Relaxed structures from a DFT study of S on C's site at the Si core of the basal 90° Shockley partial in SiC (P63mc)

They can include metastable forms and reference structures, such as a clean host or a free molecule. Learned potentials proposed many of the starting structures, and made any amorphous part.

The defect in the dipole's cell (C447SSi448, charge +3, net moment 1 μB), relaxed in r2SCAN:
896
Lattice="19.5527 -20.1928 -1.5565 17.7566 20.1928 1.5522 0 0 12.3107" pbc="T T T"
Si 8.976 -2.386 -0.185
C 8.89 -5.503 -0.063
C 17.582 -17.961 -0.012
Si 19.379 -17.336 -0.008
C 19.456 -15.447 -0.01
Si 15.943 -14.787 -0.011
Si 21.247 -14.822 -0.011
C 15.969 -12.903 -0.011
C 21.283 -12.921 -0.013
Si 14.206 -12.269 -0.012
Si 19.513 -12.286 -0.012
Si 24.852 -12.317 -0.019
C 14.204 -10.4 -0.013
C 19.519 -10.395 -0.011
C 24.863 -10.402 -0.013
Si 12.428 -9.786 -0.014
Si 17.741 -9.764 -0.011
Si 23.079 -9.762 -0.011
Si 28.432 -9.784 -0.014
C 12.411 -7.915 -0.019
C 17.718 -7.872 -0.01
C 23.071 -7.847 -0.009
C 28.442 -7.846 -0.007
Si 8.883 -7.35 -0.035
Si 14.169 -7.28 -0.012
Si 30.245 -7.264 -0.003
Si 19.485 -7.242 -0.009
Si 24.847 -7.212 -0.006
C 14.129 -5.405 -0.009
C 19.432 -5.351 -0.007
C 24.822 -5.291 -0.004
C 30.273 -5.322 -0.005
Si 10.645 -4.886 -0.019
Si 5.413 -4.811 -0.021
Si 15.87 -4.748 -0.006
Si 21.191 -4.709 -0.007
Si 32.106 -4.714 -0.007
Si 26.599 -4.643 0.038
C 10.654 -3.056 -0.009
C 5.494 -2.926 -0.019
C 15.772 -2.857 0.001
C 21.077 -2.811 -0.008
C 32.212 -2.796 -0.002
Si 13.985 -2.254 0.003
Si 3.797 -2.237 0.011
Si 19.251 -2.197 -0.004
Si 24.565 -2.111 0.032
C 13.784 -0.366 0.028
C 19.05 -0.311 -0.001
C 36.012 -0.302 -0.003
C 26.516 -2.694 0.116
C 4.058 -0.345 0.071
Si 5.938 0.243 0.123
Si 11.989 0.228 0.071
Si 30.544 -2.04 0.188
Si 27.152 0.561 0.375
Si 9.406 0.203 1.201
C 8.074 -3.027 1.362
Si 25.049 0.546 1.419
C 8.968 2.094 1.413
C 20.234 -17.978 1.534
C 22.12 -15.465 1.529
C 16.806 -15.43 1.527
Si 23.922 -14.853 1.522
Si 18.588 -14.804 1.527
C 13.324 -12.88 1.528
C 18.622 -12.911 1.527
C 23.953 -12.94 1.522
Si 16.857 -12.277 1.527
Si 22.178 -12.297 1.526
C 11.548 -10.408 1.526
C 16.859 -10.397 1.527
C 22.189 -10.395 1.528
C 27.538 -10.414 1.524
Si 9.772 -9.803 1.523
Si 15.083 -9.773 1.527
Si 20.406 -9.763 1.528
Si 25.758 -9.764 1.526
C 9.764 -7.941 1.511
C 15.061 -7.892 1.525
C 20.388 -7.862 1.53
C 25.761 -7.834 1.529
Si 11.529 -7.322 1.525
Si 16.821 -7.256 1.529
Si 22.16 -7.231 1.531
Si 27.546 -7.204 1.537
C 6.258 -5.455 1.515
C 11.509 -5.463 1.529
C 16.77 -5.371 1.532
C 22.113 -5.332 1.532
C 27.558 -5.265 1.545
Si 8.032 -4.875 1.457
Si 13.24 -4.786 1.529
Si 18.52 -4.727 1.533
Si 23.878 -4.684 1.538
Si 29.384 -4.677 1.543
C 2.894 -2.87 1.541
C 13.167 -2.896 1.541
C 18.408 -2.832 1.536
C 23.752 -2.785 1.55
Si 6.377 -2.358 1.526
Si 11.395 -2.311 1.526
Si 16.602 -2.216 1.542
Si 21.91 -2.174 1.54
C 21.682 -0.292 1.535
C 33.365 -0.279 1.511
Si 19.877 0.333 1.543
Si 35.18 0.346 1.532
Si 29.928 0.431 1.531
C 19.719 2.223 1.543
Si 5.186 2.796 1.544
Si 10.752 2.754 1.515
Si 16.149 2.822 1.546
Si 21.456 2.874 1.542
Si 31.865 2.91 1.544
C 5.249 4.697 1.535
C 10.688 4.658 1.531
C 16.067 4.712 1.543
C 21.393 4.754 1.546
C 31.921 4.784 1.543
Si 7.057 5.302 1.508
Si 12.469 5.31 1.539
Si 17.834 5.357 1.543
Si 28.424 5.468 1.546
C 7.077 7.226 1.527
C 12.445 7.223 1.541
C 17.798 7.251 1.543
C 23.117 7.287 1.547
C 28.425 7.325 1.541
Si 10.655 7.841 1.538
Si 16.013 7.867 1.543
Si 21.339 7.892 1.544
Si 26.649 7.923 1.547
C 10.659 9.765 1.543
C 16.009 9.764 1.544
C 21.329 9.767 1.542
C 26.643 9.779 1.538
Si 14.233 10.393 1.544
Si 19.559 10.397 1.543
Si 24.867 10.388 1.54
C 14.254 12.306 1.547
C 19.574 12.288 1.544
C 24.866 12.252 1.535
Si 16.048 12.924 1.547
Si 21.351 12.9 1.542
C 16.101 14.823 1.549
C 21.392 14.781 1.543
Si 17.903 15.448 1.55
C 29.465 -2.763 1.551
Si 33.166 -2.172 1.555
Si 27.656 -2.086 1.612
C 11.155 -0.421 1.592
C 1.348 -0.316 1.552
C 16.39 -0.331 1.56
Si 3.16 0.304 1.568
Si 14.565 0.285 1.584
C 3.355 2.195 1.551
C 14.38 2.177 1.55
C 30.083 2.301 1.557
C 24.906 2.391 1.551
Si 26.654 3.009 1.597
C 26.663 4.851 1.571
Si 23.139 5.414 1.552
C 18.013 17.347 1.555
Si 16.276 17.997 1.554
C 28.161 -0.237 1.71
C 6.748 -0.522 1.758
C 8.278 -0.527 2.471
Si 8.81 -2.357 2.905
Si 8.883 -7.337 3.045
C 8.879 -5.479 3.02
Si 10.618 -4.83 3.049
Si 24.669 -2.121 3.047
C 24.403 -0.238 3.003
C 30.799 -0.246 3.021
Si 7.944 2.716 2.971
C 7.955 4.64 3.026
C 17.576 -17.962 3.066
Si 19.375 -17.336 3.069
C 19.453 -15.446 3.067
Si 15.952 -14.775 3.067
Si 21.244 -14.821 3.066
C 15.975 -12.896 3.067
C 21.281 -12.92 3.065
Si 14.209 -12.27 3.068
Si 19.511 -12.286 3.066
Si 24.855 -12.317 3.058
C 14.206 -10.402 3.066
C 19.519 -10.395 3.067
C 24.866 -10.4 3.064
Si 12.431 -9.79 3.064
Si 17.74 -9.765 3.067
Si 23.082 -9.76 3.066
Si 28.433 -9.772 3.065
C 12.417 -7.925 3.059
C 17.718 -7.874 3.068
C 23.075 -7.845 3.068
C 28.443 -7.833 3.073
Si 14.171 -7.282 3.063
Si 19.484 -7.243 3.069
Si 24.854 -7.207 3.069
Si 30.237 -7.223 3.079
C 14.131 -5.406 3.064
C 19.431 -5.352 3.071
C 24.831 -5.288 3.069
C 30.267 -5.295 3.084
Si 5.414 -4.817 3.064
Si 15.87 -4.746 3.071
Si 21.19 -4.711 3.072
Si 32.097 -4.706 3.077
Si 26.616 -4.628 3.078
C 5.5 -2.94 3.072
C 10.576 -2.936 3.056
C 15.767 -2.853 3.078
C 21.071 -2.816 3.076
C 32.189 -2.8 3.081
C 26.575 -2.688 3.074
Si 3.793 -2.247 3.08
Si 13.975 -2.248 3.085
Si 19.25 -2.199 3.077
Si 30.421 -2.116 3.102
C 13.697 -0.366 3.14
C 3.976 -0.349 3.11
C 19.044 -0.315 3.076
C 36.008 -0.301 3.078
Si 5.771 0.24 3.146
Si 0.517 0.325 3.095
Si 17.239 0.313 3.088
Si 22.534 0.368 3.052
Si 32.571 0.378 3.06
C 6.07 2.131 3.067
C 11.662 2.119 3.086
C 17.068 2.205 3.083
C 22.35 2.25 3.081
C 32.708 2.26 3.078
C 27.522 2.379 3.143
Si 2.494 2.832 3.093
Si 13.451 2.78 3.09
Si 18.818 2.847 3.08
Si 24.06 2.942 3.101
Si 34.493 2.88 3.078
Si 29.274 3.015 3.09
C 13.377 4.68 3.081
C 18.739 4.732 3.081
C 24.028 4.805 3.1
C 29.297 4.855 3.082
Si 9.759 5.273 3.065
Si 15.155 5.333 3.082
Si 20.495 5.379 3.083
Si 31.07 5.446 3.081
Si 25.777 5.455 3.106
C 9.758 7.204 3.075
C 15.123 7.237 3.082
C 20.463 7.265 3.083
C 25.769 7.315 3.09
Si 7.977 7.852 3.07
Si 13.335 7.852 3.082
Si 18.682 7.879 3.082
Si 23.992 7.911 3.085
Si 29.31 7.927 3.081
C 13.335 9.762 3.083
C 18.673 9.766 3.082
C 23.983 9.773 3.08
Si 11.558 10.398 3.085
Si 16.901 10.396 3.083
Si 22.212 10.394 3.081
C 11.576 12.328 3.093
C 16.921 12.297 3.084
C 22.218 12.272 3.08
Si 13.376 12.937 3.088
Si 18.705 12.917 3.084
Si 23.992 12.871 3.073
C 13.417 14.846 3.089
C 18.758 14.808 3.087
Si 20.547 15.428 3.085
Si 15.238 15.46 3.09
C 15.35 17.362 3.094
Si 18.923 17.98 3.095
Si 11.818 0.218 3.187
Si 27.851 0.579 3.42
Si 8.342 0.212 4.293
C 8.06 -3.006 4.496
Si 29.988 0.556 4.492
C 8.797 2.08 4.503
C 20.233 -17.977 4.607
C 22.12 -15.463 4.603
C 16.804 -15.432 4.606
Si 23.921 -14.851 4.596
Si 18.588 -14.805 4.607
C 13.322 -12.886 4.606
C 18.622 -12.912 4.606
C 23.953 -12.938 4.597
Si 16.857 -12.277 4.606
Si 22.178 -12.296 4.602
C 11.549 -10.408 4.603
C 16.858 -10.396 4.606
C 22.19 -10.394 4.604
C 27.538 -10.412 4.599
Si 9.772 -9.803 4.598
Si 15.083 -9.771 4.605
Si 20.407 -9.761 4.605
Si 25.759 -9.761 4.603
C 9.765 -7.943 4.584
C 15.06 -7.89 4.604
C 20.392 -7.859 4.607
C 25.76 -7.831 4.607
Si 11.527 -7.32 4.589
Si 16.82 -7.255 4.606
Si 22.165 -7.226 4.607
Si 27.541 -7.191 4.612
C 6.259 -5.461 4.597
C 11.507 -5.457 4.582
C 16.769 -5.371 4.609
C 22.124 -5.325 4.609
C 27.535 -5.245 4.624
Si 8.023 -4.867 4.556
Si 13.246 -4.797 4.603
Si 18.519 -4.727 4.61
Si 23.896 -4.674 4.607
Si 29.34 -4.622 4.609
C 2.899 -2.865 4.621
C 13.181 -2.918 4.613
C 18.404 -2.834 4.614
C 23.81 -2.766 4.6
C 29.337 -2.637 4.604
Si 11.414 -2.364 4.626
Si 6.381 -2.299 4.609
Si 16.602 -2.217 4.617
Si 21.938 -2.174 4.604
Si 33.147 -2.174 4.609
C 1.366 -0.316 4.641
C 16.402 -0.331 4.624
C 21.697 -0.293 4.585
C 33.361 -0.281 4.606
Si 14.59 0.287 4.641
Si 19.881 0.333 4.606
Si 35.174 0.345 4.617
Si 25.107 0.402 4.59
C 3.37 2.189 4.635
C 14.396 2.18 4.623
C 19.718 2.222 4.618
C 24.955 2.289 4.63
C 30.133 2.393 4.621
Si 10.683 2.681 4.599
Si 5.207 2.781 4.628
Si 16.156 2.825 4.621
Si 21.454 2.873 4.617
Si 31.896 2.948 4.618
C 10.655 4.617 4.61
C 5.257 4.687 4.615
C 16.071 4.714 4.62
C 21.392 4.754 4.621
C 26.661 4.837 4.647
C 31.938 4.811 4.619
Si 7.065 5.29 4.588
Si 12.451 5.291 4.616
Si 17.836 5.358 4.62
Si 23.135 5.424 4.627
Si 28.423 5.46 4.63
C 7.08 7.219 4.605
C 12.436 7.213 4.618
C 17.799 7.252 4.621
C 23.114 7.293 4.624
C 28.425 7.32 4.622
Si 10.652 7.844 4.615
Si 16.014 7.867 4.62
Si 21.337 7.895 4.622
Si 26.65 7.922 4.626
C 10.657 9.767 4.62
C 16.009 9.764 4.621
C 21.328 9.769 4.62
C 26.643 9.777 4.616
Si 14.234 10.396 4.622
Si 19.559 10.397 4.621
Si 24.868 10.389 4.617
C 14.255 12.308 4.624
C 19.573 12.287 4.622
C 24.867 12.257 4.612
Si 16.048 12.925 4.624
Si 21.35 12.899 4.62
C 16.101 14.823 4.627
C 21.392 14.779 4.621
Si 17.903 15.449 4.627
C 18.015 17.349 4.634
Si 16.275 17.996 4.635
Si 27.381 -2.07 4.668
C 6.596 -0.403 4.688
Si 3.189 0.299 4.667
Si 26.661 2.987 4.672
C 11.024 -0.534 4.836
C 26.898 -0.232 4.776
C 9.483 -0.555 5.513
Si 8.976 -2.386 5.97
C 17.583 -17.961 6.141
Si 19.38 -17.336 6.146
C 19.456 -15.447 6.145
Si 15.943 -14.787 6.144
Si 21.247 -14.822 6.144
C 15.969 -12.902 6.144
C 21.283 -12.92 6.142
Si 14.206 -12.269 6.144
Si 19.513 -12.286 6.143
Si 24.853 -12.315 6.135
C 14.204 -10.4 6.143
C 19.52 -10.395 6.144
C 24.865 -10.399 6.141
Si 12.428 -9.786 6.141
Si 17.741 -9.764 6.144
Si 23.082 -9.759 6.143
Si 28.433 -9.773 6.139
C 12.411 -7.915 6.136
C 17.719 -7.872 6.145
C 23.075 -7.845 6.146
C 28.443 -7.833 6.146
Si 8.883 -7.35 6.12
Si 14.169 -7.28 6.143
Si 19.485 -7.242 6.146
Si 24.854 -7.206 6.146
Si 30.237 -7.222 6.135
C 8.89 -5.503 6.092
C 14.128 -5.405 6.146
C 19.433 -5.351 6.148
C 30.266 -5.293 6.134
Si 10.645 -4.886 6.136
Si 5.413 -4.811 6.134
Si 15.87 -4.748 6.149
Si 21.192 -4.709 6.145
Si 32.092 -4.699 6.141
C 10.654 -3.056 6.146
C 5.495 -2.926 6.137
C 21.077 -2.812 6.141
C 32.173 -2.783 6.137
Si 19.252 -2.198 6.148
Si 30.39 -2.109 6.095
C 24.253 -0.258 6.105
C 36.017 -0.303 6.148
C 30.643 -0.215 6.078
Si 22.482 0.363 6.132
Si 32.518 0.385 6.125
C 11.688 2.12 6.142
Si 7.955 2.72 6.09
C 7.958 4.643 6.125
Si 9.759 5.277 6.144
Si 7.978 7.855 6.146
C 24.83 -5.285 6.152
Si 26.614 -4.626 6.181
C 15.771 -2.857 6.157
C 26.571 -2.684 6.245
Si 13.984 -2.254 6.159
Si 3.798 -2.237 6.166
Si 24.636 -2.12 6.164
C 13.783 -0.367 6.183
C 4.058 -0.345 6.227
C 19.051 -0.312 6.152
Si 11.989 0.228 6.226
Si 0.512 0.327 6.166
Si 17.232 0.313 6.166
C 6.101 2.14 6.184
C 17.065 2.204 6.163
C 22.345 2.25 6.153
C 32.699 2.261 6.155
C 27.513 2.358 6.223
Si 2.492 2.836 6.167
Si 13.463 2.792 6.153
Si 18.817 2.845 6.159
Si 24.059 2.944 6.152
Si 34.491 2.877 6.158
Si 29.266 2.97 6.174
C 13.381 4.687 6.156
C 18.739 4.73 6.159
C 24.027 4.805 6.159
C 29.291 4.828 6.167
Si 15.158 5.336 6.157
Si 20.495 5.378 6.16
Si 31.064 5.436 6.159
Si 25.779 5.452 6.179
C 9.758 7.207 6.152
C 15.124 7.239 6.158
C 20.463 7.264 6.16
C 25.769 7.312 6.167
Si 13.335 7.852 6.156
Si 18.682 7.879 6.16
Si 23.992 7.91 6.162
Si 29.31 7.928 6.159
C 13.335 9.762 6.158
C 18.673 9.765 6.16
C 23.984 9.772 6.157
Si 11.558 10.402 6.159
Si 16.902 10.396 6.16
Si 22.212 10.393 6.158
C 11.577 12.327 6.163
C 16.922 12.296 6.162
C 22.218 12.271 6.158
Si 13.375 12.939 6.164
Si 18.706 12.917 6.161
Si 23.993 12.868 6.153
C 13.423 14.846 6.167
C 18.759 14.808 6.164
Si 20.548 15.43 6.163
Si 15.237 15.462 6.166
C 15.344 17.364 6.169
Si 18.928 17.981 6.175
Si 5.938 0.243 6.279
Si 27.175 0.555 6.508
Si 9.406 0.203 7.356
C 8.074 -3.027 7.518
Si 8.032 -4.875 7.612
Si 25.051 0.545 7.575
C 8.968 2.094 7.568
C 20.235 -17.978 7.688
C 22.121 -15.465 7.684
C 16.808 -15.428 7.682
Si 23.922 -14.853 7.677
Si 18.589 -14.802 7.682
C 13.325 -12.881 7.683
C 18.623 -12.91 7.682
C 23.953 -12.94 7.676
Si 16.857 -12.277 7.682
Si 22.178 -12.297 7.68
C 11.548 -10.408 7.681
C 16.859 -10.397 7.682
C 22.189 -10.395 7.681
C 27.538 -10.414 7.676
Si 9.772 -9.803 7.678
Si 15.083 -9.773 7.682
Si 20.406 -9.763 7.683
Si 25.758 -9.764 7.679
C 9.764 -7.941 7.666
C 15.062 -7.892 7.681
C 20.389 -7.862 7.685
C 25.761 -7.833 7.685
Si 11.529 -7.322 7.681
Si 16.821 -7.256 7.684
Si 22.16 -7.231 7.684
Si 27.546 -7.204 7.687
C 6.258 -5.455 7.671
C 11.508 -5.463 7.684
C 16.77 -5.371 7.687
C 22.114 -5.332 7.686
C 27.558 -5.263 7.703
Si 13.24 -4.786 7.685
Si 18.52 -4.727 7.687
Si 23.88 -4.684 7.684
Si 29.385 -4.676 7.677
C 2.895 -2.871 7.697
C 13.167 -2.896 7.697
C 18.408 -2.833 7.689
C 23.756 -2.784 7.677
C 29.466 -2.76 7.67
Si 6.377 -2.358 7.681
Si 11.395 -2.311 7.681
Si 16.602 -2.216 7.697
Si 21.914 -2.175 7.682
Si 33.172 -2.17 7.654
Si 27.654 -2.087 7.748
C 11.155 -0.421 7.748
C 1.349 -0.316 7.706
C 16.389 -0.331 7.714
C 21.688 -0.292 7.681
C 33.373 -0.278 7.654
Si 3.161 0.304 7.723
Si 14.565 0.285 7.739
Si 19.879 0.333 7.692
Si 35.184 0.346 7.678
Si 29.924 0.436 7.656
C 3.356 2.195 7.706
C 14.38 2.177 7.705
C 19.721 2.223 7.696
C 30.082 2.304 7.708
C 24.911 2.386 7.709
Si 5.186 2.796 7.699
Si 10.752 2.754 7.67
Si 16.149 2.822 7.701
Si 21.457 2.875 7.694
Si 31.866 2.911 7.697
C 5.249 4.697 7.69
C 10.688 4.658 7.686
C 16.066 4.712 7.698
C 21.393 4.753 7.699
C 26.664 4.848 7.728
C 31.921 4.785 7.698
Si 7.057 5.303 7.663
Si 12.469 5.311 7.694
Si 17.834 5.357 7.698
Si 23.14 5.414 7.704
Si 28.424 5.468 7.704
C 7.077 7.227 7.681
C 12.444 7.224 7.696
C 17.798 7.251 7.698
C 23.117 7.286 7.701
C 28.425 7.325 7.698
Si 10.655 7.843 7.692
Si 16.013 7.867 7.698
Si 21.339 7.892 7.699
Si 26.649 7.923 7.703
C 10.658 9.767 7.695
C 16.009 9.763 7.699
C 21.329 9.767 7.698
C 26.644 9.779 7.693
Si 14.234 10.394 7.698
Si 19.56 10.397 7.699
Si 24.867 10.388 7.695
C 14.256 12.305 7.7
C 19.574 12.287 7.7
C 24.866 12.252 7.69
Si 16.048 12.924 7.701
Si 21.351 12.9 7.697
C 16.102 14.821 7.703
C 21.393 14.781 7.698
Si 17.904 15.448 7.704
C 18.017 17.346 7.709
Si 16.28 17.995 7.702
Si 26.659 3.003 7.757
C 6.747 -0.522 7.913
C 28.149 -0.236 7.879
C 8.278 -0.527 8.627
Si 30.59 -2.039 8.995
Si 8.81 -2.357 9.061
C 30.834 -0.216 9.143
Si 7.944 2.716 9.126
C 17.579 -17.96 9.221
Si 19.377 -17.335 9.225
C 19.454 -15.446 9.222
Si 15.953 -14.776 9.222
Si 21.245 -14.821 9.221
C 15.976 -12.896 9.222
C 21.282 -12.92 9.22
Si 14.209 -12.271 9.223
Si 19.512 -12.286 9.221
Si 24.854 -12.319 9.212
C 14.206 -10.403 9.222
C 19.519 -10.395 9.222
C 24.864 -10.403 9.217
Si 12.431 -9.79 9.219
Si 17.74 -9.765 9.222
Si 23.08 -9.763 9.22
Si 28.432 -9.783 9.217
C 12.417 -7.925 9.214
C 17.718 -7.874 9.223
C 23.072 -7.847 9.223
C 28.442 -7.845 9.227
Si 8.883 -7.337 9.2
Si 14.171 -7.281 9.218
Si 30.245 -7.263 9.217
Si 19.484 -7.243 9.223
Si 24.848 -7.213 9.221
C 8.879 -5.479 9.175
C 14.132 -5.406 9.219
C 19.431 -5.352 9.226
C 24.825 -5.293 9.225
C 30.275 -5.322 9.224
Si 5.414 -4.817 9.22
Si 10.618 -4.83 9.204
Si 15.87 -4.746 9.226
Si 21.189 -4.711 9.225
Si 32.112 -4.72 9.225
Si 26.603 -4.645 9.223
C 5.5 -2.94 9.228
C 10.576 -2.936 9.211
C 15.768 -2.853 9.233
C 21.072 -2.815 9.224
C 32.234 -2.812 9.219
C 26.525 -2.691 9.211
Si 3.792 -2.247 9.236
Si 13.976 -2.248 9.241
Si 19.25 -2.199 9.229
Si 24.612 -2.116 9.181
C 19.044 -0.314 9.228
C 36.007 -0.3 9.23
C 24.386 -0.233 9.157
Si 0.518 0.325 9.249
Si 17.238 0.313 9.241
Si 22.52 0.372 9.203
Si 32.597 0.391 9.201
C 6.07 2.131 9.223
C 11.662 2.119 9.241
C 17.067 2.205 9.237
C 22.346 2.253 9.235
C 32.716 2.266 9.23
Si 2.494 2.833 9.248
Si 13.451 2.78 9.245
Si 18.817 2.848 9.234
Si 34.499 2.883 9.231
Si 29.278 3.01 9.248
C 7.954 4.64 9.181
C 13.377 4.68 9.236
C 18.739 4.732 9.236
C 29.299 4.851 9.239
Si 9.759 5.273 9.22
Si 15.155 5.333 9.237
Si 20.495 5.379 9.237
Si 31.071 5.444 9.237
C 9.758 7.204 9.23
C 15.123 7.237 9.237
C 20.463 7.265 9.237
C 25.769 7.314 9.245
Si 7.977 7.852 9.223
Si 13.335 7.852 9.236
Si 18.682 7.879 9.237
Si 23.991 7.91 9.24
Si 29.31 7.926 9.237
C 13.335 9.762 9.238
C 18.673 9.766 9.237
C 23.983 9.772 9.235
Si 11.558 10.398 9.232
Si 16.901 10.396 9.238
Si 22.211 10.394 9.236
C 11.576 12.329 9.231
C 16.921 12.297 9.24
C 22.218 12.272 9.235
Si 13.377 12.937 9.236
Si 18.705 12.917 9.239
Si 23.992 12.871 9.229
C 13.418 14.846 9.237
C 18.758 14.808 9.242
Si 20.547 15.428 9.24
Si 15.239 15.459 9.24
C 15.354 17.361 9.238
Si 18.924 17.98 9.249
C 13.698 -0.366 9.295
C 3.975 -0.349 9.266
Si 5.771 0.24 9.302
Si 11.818 0.218 9.343
C 27.527 2.373 9.305
Si 24.055 2.947 9.254
C 24.026 4.808 9.253
Si 25.777 5.455 9.26
Si 27.862 0.571 9.594
Si 8.342 0.212 10.448
Si 29.98 0.537 10.636
C 9.765 -7.944 10.739
Si 11.528 -7.32 10.744
C 11.507 -5.457 10.737
Si 8.023 -4.867 10.711
C 8.06 -3.006 10.651
C 21.686 -0.29 10.739
C 8.797 2.081 10.658
Si 7.065 5.289 10.743
C 20.233 -17.976 10.763
C 22.12 -15.463 10.759
C 16.806 -15.43 10.761
Si 23.921 -14.851 10.752
Si 18.589 -14.804 10.762
C 13.321 -12.888 10.762
C 18.623 -12.911 10.761
C 23.953 -12.939 10.752
Si 16.857 -12.277 10.762
Si 22.178 -12.297 10.758
C 11.549 -10.408 10.758
C 16.859 -10.396 10.762
C 22.189 -10.395 10.76
C 27.537 -10.417 10.755
Si 9.773 -9.804 10.753
Si 15.083 -9.771 10.76
Si 20.406 -9.762 10.761
Si 25.753 -9.773 10.758
C 15.061 -7.89 10.759
C 20.39 -7.86 10.762
C 25.748 -7.844 10.763
Si 16.82 -7.255 10.762
Si 22.162 -7.229 10.763
Si 27.525 -7.237 10.768
C 6.259 -5.461 10.752
C 16.769 -5.371 10.764
C 22.12 -5.326 10.764
C 27.517 -5.278 10.78
Si 29.341 -4.902 10.765
Si 13.246 -4.797 10.759
Si 18.519 -4.727 10.765
Si 23.888 -4.678 10.763
C 2.897 -2.865 10.777
C 13.181 -2.918 10.768
C 18.407 -2.833 10.768
C 23.791 -2.765 10.755
S 29.304 -2.596 10.752
Si 11.415 -2.364 10.781
Si 6.38 -2.298 10.764
Si 16.604 -2.217 10.772
Si 21.92 -2.171 10.759
Si 33.165 -2.16 10.764
Si 27.005 -1.981 10.833
C 6.595 -0.403 10.843
C 1.363 -0.316 10.797
C 16.403 -0.331 10.779
C 33.365 -0.274 10.76
Si 3.188 0.299 10.823
Si 14.591 0.287 10.796
Si 19.875 0.334 10.76
Si 35.179 0.347 10.771
Si 25.054 0.432 10.752
C 3.369 2.189 10.79
C 14.396 2.18 10.778
C 19.714 2.223 10.772
C 24.942 2.305 10.786
C 30.143 2.377 10.775
Si 10.683 2.681 10.754
Si 5.206 2.781 10.783
Si 16.157 2.825 10.776
Si 21.45 2.875 10.773
Si 31.899 2.945 10.773
Si 26.658 2.986 10.828
C 10.655 4.617 10.765
C 5.256 4.687 10.771
C 16.071 4.714 10.775
C 21.39 4.755 10.776
C 26.659 4.836 10.802
C 31.939 4.808 10.774
Si 12.452 5.29 10.771
Si 17.837 5.358 10.775
Si 23.133 5.426 10.782
Si 28.423 5.457 10.786
C 7.08 7.219 10.759
C 12.437 7.212 10.773
C 17.8 7.252 10.776
C 23.114 7.294 10.779
C 28.425 7.318 10.778
Si 10.653 7.842 10.769
Si 16.014 7.867 10.775
Si 21.337 7.895 10.777
Si 26.65 7.922 10.781
C 10.659 9.766 10.772
C 16.009 9.764 10.776
C 21.328 9.769 10.775
C 26.643 9.777 10.771
Si 14.234 10.395 10.775
Si 19.558 10.397 10.776
Si 24.868 10.389 10.772
C 14.254 12.308 10.777
C 19.573 12.287 10.777
C 24.868 12.257 10.767
Si 16.048 12.925 10.778
Si 21.35 12.899 10.775
C 16.101 14.824 10.78
C 21.391 14.78 10.777
Si 17.904 15.45 10.781
C 18.013 17.349 10.788
Si 16.274 17.997 10.784
C 26.831 -0.183 10.944
C 11.024 -0.534 10.991
C 9.484 -0.555 11.668
Si 7.955 2.72 12.246
C 24.22 -0.251 12.266
C 30.677 -0.197 12.257
Si 0.511 0.327 12.324
Si 17.232 0.313 12.322
Si 22.462 0.365 12.293
Si 32.536 0.397 12.287
C 6.1 2.14 12.339
C 11.688 2.12 12.297
C 17.065 2.204 12.318
C 22.337 2.253 12.309
C 32.706 2.266 12.313
Si 2.491 2.836 12.323
Si 13.463 2.792 12.309
Si 18.816 2.845 12.315
Si 34.495 2.88 12.314
Si 24.049 2.952 12.312
Si 29.266 2.958 12.328
C 7.958 4.643 12.281
C 13.382 4.686 12.311
C 18.739 4.731 12.315
C 24.023 4.81 12.315
C 29.292 4.82 12.321
Si 9.76 5.276 12.3
Si 15.159 5.336 12.312
Si 20.495 5.378 12.316
Si 31.064 5.433 12.314
Si 25.776 5.453 12.334
C 9.759 7.206 12.307
C 15.125 7.238 12.313
C 20.463 7.264 12.316
C 25.768 7.313 12.321
Si 13.336 7.85 12.311
Si 7.977 7.85 12.302
Si 18.682 7.879 12.315
Si 23.991 7.91 12.318
Si 29.31 7.927 12.314
C 13.337 9.759 12.313
C 18.673 9.766 12.315
C 23.984 9.772 12.312
Si 11.56 10.392 12.314
Si 16.901 10.396 12.316
Si 22.211 10.393 12.314
C 11.579 12.318 12.318
C 16.921 12.297 12.317
C 22.218 12.271 12.313
Si 13.379 12.932 12.319
Si 18.705 12.917 12.317
Si 23.993 12.868 12.308
C 13.424 14.846 12.322
C 18.758 14.809 12.319
Si 20.547 15.43 12.318
Si 15.243 15.462 12.321
C 15.347 17.365 12.325
Si 18.925 17.981 12.33
C 27.509 2.357 12.377
